Relaxed crystal structures

NaGeP (P213), relaxed in r2SCAN:
{"group": "P2_13", "cell": {"a": 6.364}, "sites": [["Na", "4a", 0.3456, 0.3456, 0.3456], ["Ge", "4a", 0.0569, 0.0569, 0.0569], ["P", "4a", 0.5985, 0.5985, 0.5985]]}

KGeP (P-43m), relaxed in r2SCAN:
{"group": "P-43m", "cell": {"a": 6.839}, "sites": [["K", "3c", 0, 0.5, 0.5], ["K", "1b", 0.5, 0.5, 0.5], ["Ge", "4e", 0.8291, 0.8291, 0.8291], ["P", "4e", 0.1871, 0.1871, 0.1871]]}

TaRhGe (F-43m), relaxed in r2SCAN:
{"group": "F-43m", "cell": {"a": 5.935}, "sites": [["Ta", "4b", 0.5, 0.5, 0.5], ["Ge", "4a", 0, 0, 0], ["Rh", "4c", 0.25, 0.25, 0.25]]}
